Relaxed structures: amorphous SiO2/HfO2 with an oxide layer of 75% Ca and 25% Tm

Each slab has the added oxide between SiO2 below and HfO2 above. Learned potentials melted, quenched and relaxed it. DFT then relaxed only its middle, for up to 12 steps.

A slab (Ca6Hf24O105Si24Tm2), relaxed in r2SCAN:
161
Lattice="10.5 0 0 0 10.5 0 0 0 28" pbc="T T F"
O 5.556 5.339 5.118
O 2.915 6.08 5.145
O 4.749 7.971 5.239
O 3.831 10.454 5.157
O 6.627 9.704 5.261
O 1.243 9.675 5.392
Si 4.431 6.442 5.623
O 7.293 3.114 5.67
O 9.223 9.119 5.66
Si 5.069 9.499 5.697
O 1.045 4.351 5.779
O 0.517 7.113 5.777
Si 2.395 0.167 5.955
O 1.891 1.73 6.01
Si 1.555 5.878 6.034
O 9.864 2.401 6.081
Si 6.113 4.17 6.116
Si 0.204 8.68 6.168
Si 7.862 9.688 6.338
Si 0.844 2.901 6.515
Si 8.362 2.306 6.647
O 4.822 3.277 6.589
O 8.015 0.734 6.827
O 4.457 6.346 7.237
O 5.171 9.845 7.296
O 2.683 10.059 7.442
O 6.718 4.893 7.455
O 1.917 5.953 7.615
O 7.599 8.615 7.553
O 0.293 8.938 7.776
O 8.348 3.036 8.118
O 0.941 3.118 8.128
Si 4.509 2.993 8.168
Si 3.371 5.82 8.3
Si 4.021 10.445 8.278
O 3.85 1.557 8.367
Si 7.117 3.914 8.699
O 3.652 4.265 8.718
O 5.914 2.837 8.982
Si 8.035 8.071 9.053
O 8.767 6.559 9.168
Si 0.091 9.679 9.242
O 0.061 0.897 9.365
Si 0.399 2.59 9.536
O 3.203 6.793 9.595
O 9.086 9.188 9.637
O 4.518 9.906 9.71
O 6.604 8.048 9.831
O 9.917 3.93 9.918
Si 9.749 5.589 10.146
O 0.68 6.282 10.107
O 1.274 8.902 10.084
O 7.186 4.571 10.177
Si 1.823 7.382 10.493
O 1.617 2.663 10.555
Si 5.575 9.045 10.683
Ca 6.69 1.903 11.399
O 6.628 10.109 11.361
O 9.065 5.651 11.649
Ca 4.341 6.176 11.709
Si 7.543 4.99 11.782
O 4.745 8.295 11.771
O 2.344 7.192 11.949
Si 1.85 3.065 12.111
O 2.922 4.273 12.291
O 6.526 6.001 12.468
O 8.794 8.877 12.477
O 7.689 3.65 12.618
O 2.454 1.696 12.763
Si 7.508 9.843 12.799
O 5.19 1.967 12.922
O 0.439 3.308 12.853
O 7.982 0.883 13.018
O 0.772 8.936 13.448
Si 3.82 1.609 13.704
Ca 2.915 8.584 13.669
Ca 10.302 1.243 13.821
Si 9.77 8.594 13.8
O 6.637 9.07 13.885
Tm 9.788 4.85 14.008
O 1.132 5.667 14.228
O 3.785 0.138 14.313
Hf 2.862 4.922 14.284
O 4.202 6.396 14.368
Ca 6.935 2.366 14.455
Tm 6.642 7.065 14.528
O 9.169 7.178 14.481
O 3.628 2.974 14.695
O 9.369 9.881 14.781
O 9.127 2.97 14.928
O 7.735 5.659 15.991
O 5.682 1.771 16.339
O 5.65 7.874 16.337
O 2.947 8.178 16.329
O 0.351 1.287 16.443
O 2.736 4.847 16.356
Ca 4.278 10.083 16.439
O 5.285 4.825 16.496
O 10.328 4.817 16.576
O 0.253 8.259 16.581
O 3.062 1.394 16.692
Hf 9.664 10.019 16.741
Hf 4.039 3.096 16.84
Hf 4.045 6.569 16.758
Hf 9.504 2.842 16.88
Hf 9.326 6.721 16.857
O 8.238 8.624 17.021
O 8.329 1.022 17.107
O 7.855 3.324 17.918
Hf 6.706 4.966 17.917
Hf 6.646 1.523 18.047
Hf 1.673 8.318 18.04
Hf 1.701 1.256 18.099
Hf 1.408 4.85 18.058
Hf 6.641 8.206 18.088
O 2.644 3.21 18.335
O 2.675 6.508 18.288
O 2.713 9.993 18.32
O 7.923 6.536 18.368
O 5.827 10.108 18.362
O 0.172 3.056 18.533
O 5.371 3.126 18.534
O 0.13 6.555 18.519
O 5.325 6.594 18.504
O 0.166 10.094 18.535
O 1.318 1.342 20.188
O 6.568 1.342 20.186
O 1.319 4.842 20.19
O 6.569 4.843 20.188
O 1.322 8.336 20.193
O 6.57 8.339 20.189
O 4.041 1.35 20.382
O 9.291 1.341 20.38
O 9.292 4.845 20.384
O 4.04 4.852 20.384
O 4.041 8.347 20.383
O 9.293 8.341 20.383
Hf 5.156 3.1 20.67
Hf 10.406 3.093 20.67
Hf 5.159 6.599 20.672
Hf 10.41 6.593 20.675
Hf 5.156 10.098 20.669
Hf 10.407 10.092 20.671
Hf 2.571 1.348 21.772
Hf 7.819 1.341 21.77
Hf 2.571 4.848 21.776
Hf 7.821 4.842 21.773
Hf 2.574 8.346 21.777
Hf 7.822 8.341 21.773
O 1.275 3.098 22.146
O 6.525 3.096 22.144
O 6.529 6.593 22.146
O 1.275 10.098 22.145
O 6.524 10.096 22.144
O 3.717 3.099 22.196
O 8.966 3.09 22.194
O 1.28 6.593 22.151
O 3.723 6.6 22.203
O 8.971 6.593 22.201
O 3.717 10.099 22.194
O 8.966 10.092 22.195

A slab (Ca6Hf24O105Si24Tm2), relaxed in r2SCAN:
161
Lattice="10.5 0 0 0 10.5 0 0 0 29" pbc="T T F"
O 7.792 6.409 5.421
O 9.318 0.576 5.534
O 5.131 6.697 5.529
O 4.4 3.028 5.611
O 6.5 4.325 5.574
O 0.735 9.336 5.558
O 9.634 3.344 5.705
O 1.735 3.892 5.796
O 2.828 7.731 5.818
O 7.236 1.981 5.859
O 10.344 5.91 5.912
Si 6.416 5.857 5.995
Si 8.843 1.992 6.194
Si 5.953 2.95 6.176
O 9.013 8.357 6.174
Si 0.259 4.372 6.315
Si 9.833 9.723 6.271
Si 9.035 6.769 6.376
Si 2.049 9.017 6.416
Si 3.193 3.701 6.524
O 2.794 10.474 6.523
Si 3.943 6.858 6.631
O 3.531 5.275 7.005
O 3.059 2.506 7.646
O 6.294 5.914 7.625
O 9.304 1.963 7.763
O 5.747 2.725 7.765
Si 2.815 0.906 7.876
O 0.318 4.396 7.943
O 8.743 6.346 7.949
O 4.352 7.884 7.868
O 1.593 8.544 7.898
O 9.842 10.011 7.871
Si 10.226 0.905 8.598
O 1.346 0.961 8.567
Si 7.461 5.685 8.727
O 3.918 0.04 8.761
O 7.516 4.09 9.044
Si 4.224 8.928 9.115
Si 6.09 3.303 9.233
Si 0.869 4.935 9.363
O 1.205 6.513 9.367
Si 1.484 8.069 9.429
O 2.263 4.207 9.728
O 4.918 4.291 9.797
O 7.189 6.609 10.004
O 9.772 0.712 10.144
O 2.954 8.469 10.072
O 5.506 8.702 10.065
O 6.144 2.02 10.256
O 0.422 8.835 10.344
O 10.207 4.626 10.393
Si 3.537 4.125 10.703
Si 6.331 7.547 11.018
O 3.653 2.567 11.212
Si 10.433 10.111 11.212
Ca 7.401 0.118 11.464
Si 5.116 1.984 11.584
O 8.423 3.474 11.78
O 5.411 6.533 11.841
O 1.267 0.265 11.936
Si 9.968 4.052 11.896
O 0.537 2.788 12.011
O 3.38 5.098 11.973
O 7.151 8.474 11.986
O 5.072 0.5 12.124
Ca 3.349 9.513 12.342
O 9.339 9.828 12.28
O 5.8 3.126 12.576
Si 4.229 6.181 12.937
Si 1.001 1.574 12.953
Si 7.432 3.114 13.006
O 10.189 5.111 13.016
O 7.585 1.529 13.348
O 3.483 7.561 13.256
O 2.346 1.66 13.874
Ca 8.353 8.559 13.926
O 10.386 1.316 14.116
O 4.768 5.347 14.248
O 7.786 3.96 14.311
Ca 4.357 3.059 14.677
Ca 9.749 5.278 15.144
O 9.879 7.647 15.242
O 6.706 7.733 15.271
Tm 8.262 1.783 15.381
Hf 1.171 1.625 15.733
Tm 6.284 5.752 15.846
O 6.323 2.824 16.043
O 8.234 10.027 15.997
O 10.047 2.932 16.074
O 2.683 2.978 16.145
O 1.096 10.192 16.331
Hf 10.034 8.733 16.807
O 8.203 5.399 16.9
Hf 6.625 8.913 16.874
Ca 3.065 8.783 16.974
O 4.992 10.212 17.001
O 5.026 7.469 17.343
O 1.115 7.58 17.527
O 8.224 1.821 17.643
O 8.289 7.96 17.704
O 1.093 1.901 17.813
O 5.671 4.948 17.864
Hf 6.51 3.147 17.968
O 4.61 2.34 18.061
Hf 2.741 3.231 18.128
Hf 9.786 3.213 18.114
O 0.756 4.518 18.24
O 3.14 5.053 18.739
O 9.995 9.973 18.736
Hf 8.234 6.189 18.837
O 2.977 10.049 18.827
Hf 4.814 0.492 18.902
O 6.626 9.87 18.888
O 8.226 4.117 18.999
Hf 1.355 6.301 19.04
Hf 4.726 6.363 19
Hf 1.25 0.455 19.212
Hf 8.26 0.467 19.21
O 6.531 1.816 19.612
O 9.98 6.857 19.604
O 6.545 6.965 19.639
O 3.022 7.363 19.624
O 9.945 1.882 19.685
O 2.755 1.956 19.695
O 1.238 0.655 21.275
O 4.736 0.656 21.275
O 8.237 0.657 21.277
O 1.238 5.907 21.267
O 4.739 5.908 21.267
O 8.24 5.907 21.269
O 1.239 3.182 21.465
O 4.735 3.182 21.462
O 8.237 3.183 21.465
O 1.238 8.434 21.465
O 4.743 8.435 21.464
O 8.241 8.436 21.461
Hf 2.99 7.319 21.748
Hf 6.491 7.319 21.748
Hf 2.986 2.065 21.757
Hf 6.486 2.068 21.754
Hf 9.987 2.067 21.756
Hf 9.989 7.318 21.75
Hf 1.239 4.654 22.852
Hf 4.737 4.655 22.85
Hf 8.238 4.655 22.852
Hf 1.239 9.902 22.859
Hf 4.741 9.902 22.858
Hf 8.24 9.903 22.858
O 2.986 0.695 23.233
O 6.484 0.7 23.231
O 9.99 0.697 23.231
O 2.987 5.947 23.22
O 9.991 5.948 23.224
O 6.488 5.95 23.222
O 2.989 3.505 23.282
O 6.486 3.509 23.276
O 9.987 3.507 23.28
O 2.991 8.753 23.278
O 6.493 8.756 23.28
O 9.987 8.754 23.283

A slab (Ca6Hf24O105Si24Tm2), relaxed in r2SCAN:
161
Lattice="10.5 0 0 0 10.5 0 0 0 28" pbc="T T F"
O 3.676 7.601 5.012
O 3.082 10.198 5.145
O 5.307 5.463 5.227
O 2.122 2.226 5.308
O 2.661 4.949 5.302
O 0.123 4.007 5.503
O 5.762 9.239 5.518
Si 3.829 6.07 5.609
O 0.396 0.261 5.736
Si 4.127 9.036 5.691
O 7.866 4.524 5.761
O 7.292 7.121 5.752
O 8.358 9.813 5.815
Si 1.979 0.696 5.884
O 8.884 2.026 5.861
Si 1.704 3.715 5.865
Si 6.698 5.622 6.108
Si 9.169 3.607 6.186
Si 7.172 8.71 6.184
Si 9.377 0.523 6.314
O 3.804 6.419 7.192
O 4.008 9.13 7.307
O 2.336 0.606 7.479
O 1.901 3.538 7.468
O 6.119 5.39 7.66
O 9.402 3.874 7.771
O 7.287 8.563 7.818
O 9.405 0.626 7.941
O 8.967 6.445 8.055
Si 3.455 10.267 8.303
Si 4.685 5.792 8.383
Si 9.754 5.168 8.676
O 0.86 5.498 8.728
Si 8.414 7.812 8.729
O 4.608 0.813 8.825
Si 2.055 4.392 8.783
O 3.625 4.751 9.029
O 9.456 8.937 9.293
O 2.773 9.339 9.431
Si 9.437 0.094 9.48
O 5.035 6.925 9.483
O 1.744 3.386 9.993
O 7.583 7.202 10.056
O 8.085 0.564 10.238
O 9.371 4.894 10.213
O 0.056 0.812 10.467
Si 4.756 0.889 10.479
O 6.005 4.86 10.536
Si 6.206 6.499 10.517
O 5.207 2.405 10.774
Si 2.756 9.405 11.049
O 5.848 10.373 11.112
O 3.393 0.431 11.232
Si 2.031 3.706 11.535
Si 5.141 3.845 11.466
Si 7.346 0.19 11.63
O 3.756 8.298 11.707
O 1.33 9.121 11.651
O 3.564 4.139 11.803
Si 9.796 4.58 11.751
Si 0.115 1.606 11.919
O 9.649 2.933 11.915
O 0.949 4.821 12.038
O 5.875 6.869 12.072
O 1.622 2.286 12.232
O 8.057 9.526 12.451
O 7.274 1.457 12.715
O 8.953 5.465 12.766
O 5.926 3.838 12.912
Si 4.438 7.427 12.864
O 10.402 0.678 13.232
Si 6.231 2.376 13.636
O 3.589 6.311 13.63
Tm 7.42 7.839 13.613
Tm 1.001 9.303 13.668
O 4.879 1.599 13.825
O 5.298 8.221 13.957
Ca 2.499 1.815 14.34
O 2.708 10.119 14.325
Ca 8.536 0.598 14.617
Ca 8.73 4.596 14.786
O 7.148 2.766 14.939
Ca 4.884 10.176 14.879
Ca 1.861 5.194 14.962
Ca 5.2 5.257 15.015
O 0.202 3.467 15.143
O 0.048 7.962 15.051
O 7.248 9.338 15.16
O 3.515 3.675 15.272
O 7.427 6.585 15.36
O 8.814 1.402 16.743
O 1.927 1.648 16.736
O 5.342 1.549 16.838
O 2.033 6.771 16.814
O 5.114 6.776 16.834
Hf 6.971 8.102 16.786
O 8.766 4.041 16.991
O 5.516 4.116 16.997
Hf 0.291 8.133 17.005
O 1.941 9.338 17.012
O 5.181 9.293 16.955
Hf 0.162 2.845 17.068
O 1.812 4.144 17.123
O 8.905 8.949 17.118
Hf 7.092 2.673 17.213
Hf 3.647 2.907 17.174
Hf 3.574 8.012 17.447
O 10.408 6.504 18.176
O 7.255 6.546 18.27
Hf 8.868 0.046 18.429
Hf 5.35 0.201 18.478
Hf 1.852 0.285 18.451
O 0.088 1.309 18.537
Hf 1.813 5.494 18.515
Hf 5.405 5.486 18.479
Hf 8.803 5.299 18.559
O 7.134 1.307 18.68
O 3.598 1.357 18.666
O 7.025 9.296 18.831
O 0.078 4.064 18.943
O 3.666 4.116 18.872
O 3.59 6.618 18.881
O 0.165 9.31 18.917
O 7.088 4.027 18.965
O 3.619 9.335 18.988
O 1.856 5.213 20.597
O 5.358 5.216 20.599
O 8.847 5.214 20.601
O 1.854 10.461 20.593
O 5.354 10.464 20.587
O 8.845 10.463 20.589
O 1.858 2.684 20.786
O 5.355 2.687 20.791
O 8.854 2.687 20.789
O 1.857 7.934 20.788
O 5.36 7.933 20.792
O 8.856 7.933 20.788
Hf 0.107 3.801 21.078
Hf 3.607 3.8 21.079
Hf 7.105 3.804 21.082
Hf 0.106 9.049 21.074
Hf 3.609 9.048 21.072
Hf 7.106 9.05 21.073
Hf 1.856 1.211 22.176
Hf 5.355 1.21 22.175
Hf 8.853 1.213 22.175
Hf 1.857 6.463 22.18
Hf 5.358 6.463 22.185
Hf 8.856 6.464 22.184
O 0.099 10.416 22.545
O 3.608 10.414 22.546
O 7.101 10.417 22.547
O 0.107 2.357 22.598
O 3.604 2.356 22.605
O 7.104 2.359 22.605
O 0.108 5.167 22.552
O 3.607 5.166 22.554
O 7.104 5.167 22.563
O 0.107 7.609 22.603
O 3.607 7.608 22.603
O 7.109 7.612 22.607

A slab (Ca6Hf24O105Si24Tm2), relaxed in r2SCAN:
161
Lattice="10.5 0 0 0 10.5 0 0 0 29" pbc="T T F"
O 2.317 4.683 5.329
O 4.77 3.497 5.522
O 10.159 4.002 5.491
O 4.715 6.122 5.599
O 7.372 3.883 5.881
Si 3.841 4.795 5.921
O 1.594 2.268 6.103
Si 1.159 3.825 6.117
O 6.919 7.622 6.133
O 6.469 1.469 6.354
Si 6.066 3.047 6.405
Si 8.874 3.632 6.443
O 2.811 0.039 6.475
O 8.157 9.908 6.476
Si 5.41 7.195 6.609
O 8.982 2.022 6.736
O 4.389 8.449 6.677
O 9.612 7.793 6.89
Si 7.846 0.887 7.032
Si 8.081 8.376 7.017
Si 2.26 1.358 7.251
Si 3.17 9.232 7.368
O 3.602 4.779 7.52
O 1.856 8.238 7.535
O 1.033 4.197 7.704
O 8.996 4.578 7.765
O 5.712 3.369 7.977
Si 0.318 7.854 8.01
O 3.384 2.216 8.064
O 5.585 6.609 8.124
O 1.217 0.791 8.354
Si 4.162 3.597 8.463
O 7.768 0.681 8.617
Si 10.361 4.846 8.618
O 7.567 8.204 8.576
O 3.718 9.927 8.745
O 0.245 6.421 8.784
O 10.392 9.069 8.987
Si 6.693 6.956 9.258
Si 0.402 0.032 9.498
O 7.675 5.663 9.482
O 9.824 1.12 9.97
Si 8.25 1.369 9.998
O 7.792 2.917 9.988
O 3.846 3.822 10.035
O 9.934 4.379 10.105
Si 4.306 10.273 10.242
Si 8.297 4.428 10.288
O 5.919 7.193 10.582
O 4.152 1.333 10.668
O 5.826 9.916 10.674
O 1.267 10.271 10.809
Si 4.048 2.824 11.328
O 3.53 9.282 11.297
O 7.801 0.747 11.463
O 7.91 4.745 11.829
O 5.38 3.468 11.995
Si 2.066 9.536 11.975
Si 6.806 10.03 11.989
Ca 4.929 7.652 12.31
O 7.511 8.673 12.409
O 2.896 2.724 12.484
O 1.491 8.148 12.478
Si 6.551 4.332 12.726
O 0.282 2.006 12.815
O 2.236 0.189 13.143
Ca 8.378 6.77 13.135
Si 1.752 1.814 13.3
O 6.131 5.8 13.253
O 6.053 0.038 13.368
Ca 8.864 1.504 13.636
O 7.26 3.262 13.701
O 3.653 8.462 14.232
Hf 1.93 7.352 14.314
O 10.341 6.861 14.371
O 3.116 5.811 14.535
O 1.994 1.888 14.942
Si 6.133 0.014 15.062
O 8.633 5.226 15.238
Ca 5.1 6.679 15.171
Tm 2.866 10.257 15.322
O 7.19 1.21 15.417
Hf 7.694 3.503 15.649
O 6.274 8.948 15.623
O 9.57 2.378 15.692
Ca 3.087 3.892 15.673
Si 10.016 5.944 15.673
O 1.415 8.69 15.693
O 4.767 0.536 15.78
O 6.012 4.686 15.861
O 0.731 4.917 15.978
Hf 0.457 1.843 17.025
O 9.895 6.699 17.149
O 2.081 0.174 17.379
O 4.703 6.808 17.422
O 1.957 3.328 17.584
O 4.535 3.502 17.575
Ca 5.902 1.623 17.65
O 7.332 3.478 17.659
O 7.201 6.817 17.651
Hf 6.084 8.507 17.747
Tm 0.736 8.695 17.746
O 1.927 6.761 17.837
O 7.088 10.23 17.793
O 9.969 0.308 17.899
Hf 5.814 5.075 17.922
Hf 0.737 5.042 18.091
O 10.092 3.137 18.25
O 4.379 8.919 18.767
Hf 3.374 6.989 19.128
Hf 3.044 0.05 19.227
O 4.394 1.496 19.24
Hf 3.287 3.298 19.191
Hf 8.517 6.892 19.18
O 9.621 8.535 19.163
Hf 8.468 10.281 19.171
Hf 8.48 3.512 19.312
O 4.406 5.212 19.414
O 9.692 5.282 19.401
O 1.969 8.707 19.631
O 7.63 1.649 19.654
O 1.877 1.664 19.729
O 1.932 4.983 19.706
O 7.142 5.107 19.66
O 7.115 8.529 19.659
O 3.117 3.379 21.338
O 8.368 3.377 21.341
O 3.113 6.887 21.336
O 8.365 6.876 21.34
O 3.119 10.378 21.334
O 8.371 10.371 21.342
O 0.592 3.38 21.53
O 5.845 3.378 21.535
O 0.589 6.88 21.529
O 5.84 6.878 21.532
O 0.594 10.379 21.529
O 5.845 10.378 21.535
Hf 1.71 1.629 21.819
Hf 6.96 1.627 21.828
Hf 1.706 5.131 21.82
Hf 6.957 5.13 21.826
Hf 1.709 8.63 21.818
Hf 6.958 8.628 21.825
Hf 4.373 3.377 22.922
Hf 9.625 3.377 22.923
Hf 4.37 6.879 22.92
Hf 9.622 6.878 22.922
Hf 4.372 10.376 22.919
Hf 9.627 10.375 22.921
O 0.274 1.627 23.343
O 3.081 1.63 23.291
O 5.521 1.627 23.348
O 8.334 1.629 23.297
O 0.271 5.128 23.345
O 3.077 5.133 23.291
O 5.518 5.128 23.348
O 8.331 5.13 23.296
O 0.273 8.628 23.345
O 3.08 8.634 23.292
O 5.521 8.626 23.348
O 8.331 8.627 23.298

A slab (Ca6Hf24O105Si24Tm2), relaxed in r2SCAN:
161
Lattice="10.5 0 0 0 10.5 0 0 0 29" pbc="T T F"
O 1.498 8.148 5.281
O 4.139 8.991 5.41
O 9.318 9.075 5.383
O 6.758 9.815 5.65
O 3.448 6.298 5.701
Si 2.994 7.885 5.884
Si 0.307 8.926 6.072
O 0.81 10.486 6.175
Si 5.265 9.789 6.336
Si 8.231 9.89 6.309
O 5.073 0.924 6.511
O 8.931 0.849 6.7
O 4.364 3.748 6.741
O 0.397 2.699 6.953
Si 3.603 5.219 6.961
Si 0.012 1.104 7.063
Si 4.455 2.186 7.348
O 2.082 4.79 7.392
O 2.952 1.601 7.546
O 2.825 8.132 7.491
O 10.45 8.149 7.49
O 5.263 8.869 7.714
O 8.076 9.159 7.742
Si 1.056 3.74 8.062
O 4.382 6.175 8.069
O 8.307 6.559 8.161
Si 4.171 7.804 8.35
Si 9.045 8.014 8.32
O 0.596 0.721 8.561
O 5.297 2.321 8.747
Si 2.056 1.378 8.879
O 6.665 4.502 8.862
O 10.365 4.466 8.868
O 1.715 2.918 9.289
Si 7.43 5.82 9.342
Si 5.5 3.648 9.659
O 4.046 4.217 9.703
O 8.842 2.538 9.873
O 4.083 8.107 9.905
O 9.394 8.196 9.939
Si 9.43 3.964 10.098
O 6.388 6.84 10.052
Ca 8.974 0.428 10.247
O 2.695 0.781 10.235
O 8.481 5.264 10.446
O 7.149 9.865 10.748
Ca 2.393 4.621 10.896
Si 5.037 7.216 10.875
O 6.13 3.368 11.148
O 10.441 4.025 11.401
O 4.118 6.075 11.479
Si 9.573 8.29 11.614
Si 3.006 1.024 11.849
O 10.024 9.775 11.957
O 4.625 0.965 12.058
Si 6.854 9.143 12.094
O 5.519 8.133 12.156
O 2.511 2.599 12.264
O 0.14 7.253 12.309
O 8.109 8.054 12.455
Si 6.618 3.685 12.641
O 8.225 3.446 12.81
O 2.371 0.009 12.852
Si 9.752 3.917 12.882
O 1.803 4.866 13.253
O 6.225 5.11 13.252
O 6.602 10.228 13.321
Si 5.5 0.934 13.421
O 2.297 7.283 13.541
O 5.983 2.51 13.629
O 0.16 2.812 13.64
Si 1.744 3.208 13.62
O 9.87 5.351 13.62
Si 0.901 6.338 13.57
Tm 4.223 6.318 13.566
Ca 1.037 9.268 13.853
Ca 7.83 6.381 14.279
O 4.74 0.77 14.834
O 2.395 2.809 14.983
O 5.569 7.317 15.015
O 0.513 6.932 15.121
O 3.864 5.147 15.264
Tm 4.394 2.873 15.547
Ca 4.117 9.238 15.458
O 2.058 9.323 16.058
O 8.927 5.933 16.328
O 5.817 4.125 16.405
Hf 5.124 6.064 16.509
Si 10.366 6.567 16.563
O 10.395 7.912 17.549
O 4.436 7.803 17.592
O 0.694 5.58 17.652
O 3.838 2.741 17.807
O 0.577 2.851 17.916
Ca 9.1 4.043 17.855
O 6.662 5.715 17.977
Hf 1.975 9.44 17.977
O 3.911 10.367 17.967
O 0.233 0.005 18.063
O 7.335 0.094 18.094
O 7.271 2.875 18.12
O 3.834 5.305 18.077
O 7.381 8.142 18.079
Hf 2.146 3.952 18.355
Hf 5.635 3.911 18.459
Hf 5.693 9.264 18.487
Hf 9.01 9.353 18.453
O 2.099 7.799 19.224
Hf 3.83 1.33 19.527
Hf 0.356 1.53 19.514
Hf 0.297 6.654 19.534
Hf 3.874 6.706 19.537
Hf 7.424 1.529 19.58
Hf 7.358 6.692 19.556
O 9.175 2.538 19.753
O 2.198 2.62 19.844
O 9.102 5.419 19.797
O 2.108 0.073 19.901
O 5.504 2.474 19.888
O 5.557 7.85 19.913
O 9.209 7.928 19.856
O 5.529 0.01 20.039
O 9.064 0.061 20.044
O 1.999 5.318 19.966
O 5.54 5.281 20.081
O 0.33 1.206 21.667
O 3.815 1.199 21.662
O 7.335 1.201 21.667
O 0.331 6.455 21.662
O 3.831 6.452 21.665
O 7.313 6.454 21.667
O 3.824 3.922 21.849
O 0.325 3.933 21.865
O 7.319 3.928 21.855
O 0.33 9.178 21.854
O 3.828 9.175 21.856
O 7.331 9.178 21.864
Hf 2.078 5.046 22.146
Hf 5.57 5.048 22.15
Hf 9.072 5.043 22.147
Hf 2.079 10.296 22.148
Hf 5.578 10.29 22.146
Hf 9.081 10.297 22.154
Hf 3.822 2.459 23.243
Hf 7.322 2.462 23.245
Hf 0.33 7.712 23.245
Hf 3.827 7.708 23.249
Hf 0.326 2.46 23.251
Hf 7.326 7.707 23.251
O 2.074 1.168 23.623
O 5.572 1.168 23.609
O 9.08 1.169 23.625
O 2.079 6.418 23.617
O 5.572 6.416 23.628
O 9.075 6.418 23.613
O 2.079 3.61 23.674
O 5.569 3.608 23.674
O 9.068 3.609 23.673
O 2.077 8.86 23.675
O 5.576 8.858 23.676
O 9.082 8.858 23.677

A slab (Ca6Hf24O105Si24Tm2), relaxed in r2SCAN:
161
Lattice="10.5 0 0 0 10.5 0 0 0 29" pbc="T T F"
O 9.98 6.447 5.314
O 8.835 9.25 5.335
O 8.344 1.584 5.742
O 1.002 4.284 5.66
Si 9.176 7.733 5.953
O 4.013 0.08 6.116
O 3.7 4.014 6.078
O 8.813 4.104 6.056
O 7.734 7.048 6.145
O 5.351 8.254 6.109
O 2.123 1.965 6.181
Si 10.143 5.045 6.155
Si 8.335 0.041 6.264
O 6.27 3.27 6.326
Si 2.203 3.553 6.486
O 1.362 9.98 6.54
Si 7.845 2.907 6.577
O 6.756 10.362 6.603
O 5.545 5.747 6.696
Si 5.262 9.753 6.732
Si 2.582 0.539 6.768
Si 6.294 7.138 6.826
Si 5.084 4.227 6.894
O 10.095 8.07 7.249
O 9.394 0.018 7.519
Si 0.196 9.522 7.605
O 10.331 5.324 7.757
O 1.98 3.914 8.074
O 7.871 2.614 8.192
O 4.989 9.603 8.319
O 2.798 0.661 8.368
O 6.611 7.559 8.373
O 4.756 4.007 8.464
Si 0.583 4.335 8.804
O 10.26 2.956 8.976
O 0.914 9.46 9.054
Si 5.368 8.215 9.24
O 4.447 6.81 9.273
Si 8.78 2.657 9.514
Si 1.972 0.124 9.641
Si 4.567 5.186 9.676
O 0.716 5.038 10.236
O 8.911 1.28 10.332
O 1.278 1.314 10.357
O 3.19 4.837 10.389
O 8.388 3.901 10.478
Ca 0.083 7.753 10.724
O 2.773 9.654 10.657
O 5.644 8.69 10.756
O 5.646 4.976 10.859
O 8.784 9.099 11.201
Si 1.932 4.861 11.362
Si 8.483 0.162 11.48
O 6.87 0.407 11.571
O 9.206 6.306 11.606
Si 8.708 4.809 11.792
Si 5.88 9.716 12.034
Tm 0.434 1.91 12.143
O 1.72 6.247 12.135
O 1.944 3.543 12.245
Si 2.945 9.845 12.281
O 4.464 10.453 12.424
Si 5.824 4.705 12.475
O 9.737 3.885 12.712
O 7.397 4.998 12.687
O 9.351 0.601 12.756
O 2.905 8.354 12.844
O 1.957 0.475 12.866
Ca 3.595 2.22 13.123
O 5.459 3.275 13.057
O 0.287 8.153 13.085
Tm 8.489 7.863 13.178
Si 1.689 7.373 13.326
O 6.532 8.997 13.319
O 5.097 5.875 13.382
O 0.223 2.238 14.4
Si 9.709 3.517 14.36
O 7.238 6.865 14.745
O 8.212 3.426 14.84
Si 5.686 6.369 14.82
O 1.956 6.778 14.775
Ca 0.155 10.282 14.75
O 8.757 9.038 14.889
O 2.513 9.598 15.204
O 3.169 2.448 15.292
O 5.339 0.344 15.409
Ca 6.319 2.466 15.36
O 10.494 4.526 15.378
O 4.766 7.444 15.63
Hf 6.944 9.449 15.573
O 5.792 5.196 15.988
Hf 1.396 3.099 16.133
Hf 3.5 0.532 16.216
O 7.865 0.615 16.221
Ca 8.138 5.152 16.296
Hf 2.631 7.932 16.271
O 1.389 0.997 16.488
O 0.916 8.216 17.327
O 6.716 8.308 17.309
O 7.161 3.01 17.473
O 3.665 9.477 17.536
O 10.312 2.587 17.594
O 2.101 4.101 17.7
Hf 5.426 6.448 17.663
O 3.484 6.979 17.922
Hf 8.459 1.453 17.952
O 3.321 1.644 18.025
O 7.257 5.661 18.395
O 9.964 0.057 18.528
Hf 1.233 1.12 18.475
O 4.864 4.792 18.696
O 7.239 0.21 18.947
Hf 3.497 3.329 19.101
Hf 0.174 8.725 19.11
Hf 6.754 3.853 19.241
Ca 0.056 4.149 19.219
Hf 7.093 8.853 19.243
Hf 3.324 8.54 19.267
O 1.822 9.993 19.446
O 5.293 7.867 19.648
O 8.83 7.949 19.645
O 8.556 2.771 19.678
O 5.261 2.542 19.791
O 1.651 2.592 19.81
O 1.668 7.489 19.825
O 3.46 3.737 21.4
O 6.964 3.741 21.402
O 10.461 3.738 21.396
O 3.475 8.991 21.407
O 6.97 8.992 21.412
O 10.466 8.988 21.409
O 3.466 1.215 21.597
O 6.966 1.218 21.603
O 10.466 1.214 21.591
O 3.466 6.467 21.594
O 6.966 6.468 21.602
O 10.466 6.467 21.595
Hf 1.715 2.332 21.881
Hf 5.215 2.333 21.888
Hf 8.717 2.333 21.884
Hf 1.717 7.583 21.889
Hf 5.217 7.584 21.894
Hf 8.717 7.587 21.894
Hf 3.462 4.997 22.981
Hf 6.964 4.998 22.986
Hf 10.464 4.997 22.979
Hf 3.467 10.249 22.988
Hf 6.968 10.25 22.993
Hf 10.468 10.251 22.987
O 1.713 3.708 23.35
O 1.714 0.901 23.412
O 5.214 0.9 23.417
O 8.721 0.901 23.414
O 5.213 3.707 23.355
O 8.715 3.709 23.353
O 1.715 6.147 23.41
O 5.212 6.147 23.417
O 8.717 6.148 23.414
O 1.719 8.958 23.358
O 5.218 8.96 23.363
O 8.718 8.96 23.366
